Relaxed crystal structures

CaWB4 (Cmmm), relaxed in r2SCAN:
{"group": "Cmmm", "cell": {"a": 7.553, "b": 9.685, "c": 3.456}, "sites": [["Ca", "4i", 0, 0.1981, 0], ["W", "4g", 0.3296, 0, 0], ["B", "4h", 0.1221, 0, 0.5], ["B", "4j", 0, 0.4058, 0.5], ["B", "8q", 0.224, 0.3408, 0.5]]}
